Relaxed surfaces of Y3Co3Cu (Cmcm)

Miller indices refer to the conventional cell with roughly a = 4.2 Å, b = 9.9 Å, c = 12.5 Å. A slab's termination, or an adsorbate's site, needn't be the most stable one. Unless it was free, the lattice is the bulk crystal's, which may come from another functional.

A (100) slab with H2O added as an adsorbate (36 Co, 12 Cu, 2 H, 1 O and 36 Y atoms, net moment 1.4 μB), relaxed in r2SCAN with the first 42 atoms held:
87
Lattice="9.9385 0 0 0 12.1604 0 0 0 26.1388" pbc="T T F"
Y 7.19 1.11 6.247
Y 7.19 4.97 6.247
Y 2.748 7.191 6.247
Y 2.748 11.05 6.247
Y 0.296 3.04 6.348
Y 9.643 9.12 6.348
Cu 0 0 6.378
Cu 0 6.08 6.378
Co 3.33 3.04 6.553
Co 6.608 9.12 6.553
Co 4.364 1.006 6.737
Co 4.364 5.075 6.737
Co 5.575 7.086 6.737
Co 5.575 11.155 6.737
Co 8.141 3.04 8.29
Co 1.798 9.12 8.29
Co 9.263 1.053 8.393
Co 9.263 5.027 8.393
Co 0.676 7.134 8.393
Co 0.676 11.107 8.393
Y 2.291 1.284 8.616
Y 5.217 3.04 8.557
Y 2.291 4.796 8.616
Y 7.648 7.364 8.616
Y 4.722 9.12 8.557
Y 7.648 10.876 8.616
Cu 4.969 0 8.788
Cu 4.969 6.08 8.788
Cu 0 0 10.598
Y 0.157 3.04 10.643
Cu 0 6.08 10.598
Y 9.782 9.12 10.643
Y 7.214 1.27 10.726
Y 7.214 4.81 10.726
Y 2.725 7.35 10.726
Y 2.725 10.89 10.726
Co 3.23 3.04 10.827
Co 6.709 9.12 10.827
Co 4.328 1.043 10.912
Co 4.328 5.037 10.912
Co 5.611 7.123 10.912
Co 5.611 11.118 10.912
Co 9.294 1.047 12.73
Co 9.294 5.033 12.73
Co 0.638 7.12 12.725
Co 0.638 11.121 12.725
Co 8.196 3.04 12.828
Co 1.736 9.12 12.794
Y 2.243 1.278 12.903
Y 2.243 4.802 12.903
Y 7.694 7.343 12.92
Y 7.693 10.898 12.921
Cu 4.969 0.001 13.044
Y 5.136 3.04 13.003
Cu 4.97 6.079 13.045
Y 4.816 9.12 12.995
Cu 9.937 0.003 14.855
Cu 9.937 6.076 14.855
Y 2.682 7.346 15
Y 2.681 10.893 14.999
Y 7.264 1.289 15.063
Y 0.255 3.04 15.077
Y 7.265 4.792 15.063
Y 9.716 9.119 15.055
Co 5.658 7.144 15.239
Co 5.656 11.097 15.238
Co 4.305 1.05 15.257
Co 3.196 3.04 15.29
Co 4.309 5.03 15.26
Co 6.79 9.121 15.366
Co 9.363 1.003 16.925
Co 9.362 5.076 16.924
Co 0.631 7.085 16.899
Co 0.629 11.152 16.898
Co 1.659 9.119 17.023
Co 8.326 3.039 17.125
Y 4.622 9.122 17.237
Y 5.228 3.041 17.311
Cu 5.018 6.097 17.261
Cu 5.018 12.146 17.259
Y 2.259 1.143 17.389
Y 2.261 4.936 17.393
Y 7.756 7.233 17.412
Y 7.755 11.009 17.412
H 9.508 9.125 18.38
O 8.59 9.123 18.869
H 8.78 9.124 19.818

A (100) slab with NH3 added as an adsorbate (36 Co, 12 Cu, 3 H, 1 N and 36 Y atoms, net moment 1.2 μB), relaxed in r2SCAN with the first 42 atoms held:
88
Lattice="9.9385 0 0 0 12.1604 0 0 0 26.1388" pbc="T T F"
Y 7.19 1.11 6.247
Y 7.19 4.97 6.247
Y 2.748 7.191 6.247
Y 2.748 11.05 6.247
Y 0.296 3.04 6.348
Y 9.643 9.12 6.348
Cu 0 0 6.378
Cu 0 6.08 6.378
Co 3.33 3.04 6.553
Co 6.608 9.12 6.553
Co 4.364 1.006 6.737
Co 4.364 5.075 6.737
Co 5.575 7.086 6.737
Co 5.575 11.155 6.737
Co 8.141 3.04 8.29
Co 1.798 9.12 8.29
Co 9.263 1.053 8.393
Co 9.263 5.027 8.393
Co 0.676 7.134 8.393
Co 0.676 11.107 8.393
Y 2.291 1.284 8.616
Y 5.217 3.04 8.557
Y 2.291 4.796 8.616
Y 7.648 7.364 8.616
Y 4.722 9.12 8.557
Y 7.648 10.876 8.616
Cu 4.969 0 8.788
Cu 4.969 6.08 8.788
Cu 0 0 10.598
Y 0.157 3.04 10.643
Cu 0 6.08 10.598
Y 9.782 9.12 10.643
Y 7.214 1.27 10.726
Y 7.214 4.81 10.726
Y 2.725 7.35 10.726
Y 2.725 10.89 10.726
Co 3.23 3.04 10.827
Co 6.709 9.12 10.827
Co 4.328 1.043 10.912
Co 4.328 5.037 10.912
Co 5.611 7.123 10.912
Co 5.611 11.118 10.912
Co 9.303 1.042 12.727
Co 9.298 5.04 12.73
Co 0.64 7.127 12.729
Co 0.648 11.118 12.732
Co 8.207 3.041 12.812
Co 1.743 9.122 12.822
Y 2.252 1.264 12.921
Y 2.242 4.808 12.922
Y 7.689 7.347 12.91
Y 7.699 10.884 12.901
Cu 4.98 0.007 13.04
Y 5.131 3.044 13.002
Cu 4.963 6.083 13.041
Y 4.807 9.129 12.997
Cu 0.004 -0.001 14.854
Cu 0.013 6.071 14.856
Y 7.263 1.27 15.01
Y 7.273 4.798 15.041
Y 2.683 7.38 15.025
Y 0.25 3.025 15.098
Y 9.687 9.117 15.069
Y 2.677 10.882 15.075
Co 4.308 1.062 15.235
Co 4.281 5.02 15.232
Co 5.643 7.118 15.242
Co 5.644 11.101 15.234
Co 3.165 3.034 15.331
Co 6.747 9.108 15.283
Co 9.285 0.977 16.907
Co 9.34 5.082 16.919
Co 0.603 7.097 16.902
Co 0.547 11.126 16.911
Co 8.311 3.034 17.1
Co 1.636 9.124 17.119
Cu 4.891 12.121 17.244
Y 5.246 2.993 17.256
Cu 4.998 6.033 17.251
Y 4.71 9.08 17.301
Y 2.234 4.977 17.361
Y 7.712 7.238 17.385
Y 7.653 11.002 17.373
Y 2.142 1.085 17.516
N 1.7 1.046 19.965
H 1.467 0.074 20.151
H 0.861 1.586 20.154
H 2.416 1.327 20.626

A (100) slab (36 Co, 12 Cu and 36 Y atoms, net moment 1.2 μB), relaxed in r2SCAN with the first 42 atoms held:
84
Lattice="9.9385 0 0 0 12.1604 0 0 0 26.1388" pbc="T T F"
Y 7.19 1.11 6.247
Y 7.19 4.97 6.247
Y 2.748 7.191 6.247
Y 2.748 11.05 6.247
Y 0.296 3.04 6.348
Y 9.643 9.12 6.348
Cu 0 0 6.378
Cu 0 6.08 6.378
Co 3.33 3.04 6.553
Co 6.608 9.12 6.553
Co 4.364 1.006 6.737
Co 4.364 5.075 6.737
Co 5.575 7.086 6.737
Co 5.575 11.155 6.737
Co 8.141 3.04 8.29
Co 1.798 9.12 8.29
Co 9.263 1.053 8.393
Co 9.263 5.027 8.393
Co 0.676 7.134 8.393
Co 0.676 11.107 8.393
Y 2.291 1.284 8.616
Y 5.217 3.04 8.557
Y 2.291 4.796 8.616
Y 7.648 7.364 8.616
Y 4.722 9.12 8.557
Y 7.648 10.876 8.616
Cu 4.969 0 8.788
Cu 4.969 6.08 8.788
Cu 0 0 10.598
Y 0.157 3.04 10.643
Cu 0 6.08 10.598
Y 9.782 9.12 10.643
Y 7.214 1.27 10.726
Y 7.214 4.81 10.726
Y 2.725 7.35 10.726
Y 2.725 10.89 10.726
Co 3.23 3.04 10.827
Co 6.709 9.12 10.827
Co 4.328 1.043 10.912
Co 4.328 5.037 10.912
Co 5.611 7.123 10.912
Co 5.611 11.118 10.912
Co 9.301 1.044 12.726
Co 9.298 5.038 12.728
Co 0.642 7.126 12.727
Co 0.645 11.118 12.728
Co 8.199 3.04 12.811
Co 1.742 9.121 12.821
Y 2.249 1.266 12.921
Y 2.246 4.812 12.918
Y 7.693 7.348 12.91
Y 7.697 10.888 12.904
Cu 4.977 0.006 13.041
Y 5.13 3.042 13.002
Cu 4.965 6.081 13.042
Y 4.81 9.123 12.994
Cu 0.01 0.004 14.85
Cu 0.005 6.08 14.852
Y 7.264 1.274 15.024
Y 7.262 4.802 15.041
Y 2.683 7.371 15.037
Y 0.245 3.04 15.082
Y 9.688 9.122 15.07
Y 2.684 10.869 15.055
Co 4.29 1.055 15.244
Co 4.277 5.019 15.238
Co 5.645 7.126 15.244
Co 5.654 11.108 15.241
Co 3.162 3.033 15.347
Co 6.754 9.116 15.29
Co 9.316 0.997 16.903
Co 9.336 5.086 16.908
Co 0.598 7.098 16.902
Co 0.58 11.146 16.905
Co 8.315 3.043 17.102
Co 1.634 9.124 17.118
Cu 4.988 6.043 17.249
Y 5.249 3.007 17.286
Y 4.722 9.089 17.307
Cu 4.915 12.132 17.25
Y 2.185 1.12 17.403
Y 2.217 4.969 17.391
Y 7.712 7.236 17.394
Y 7.679 11.013 17.388
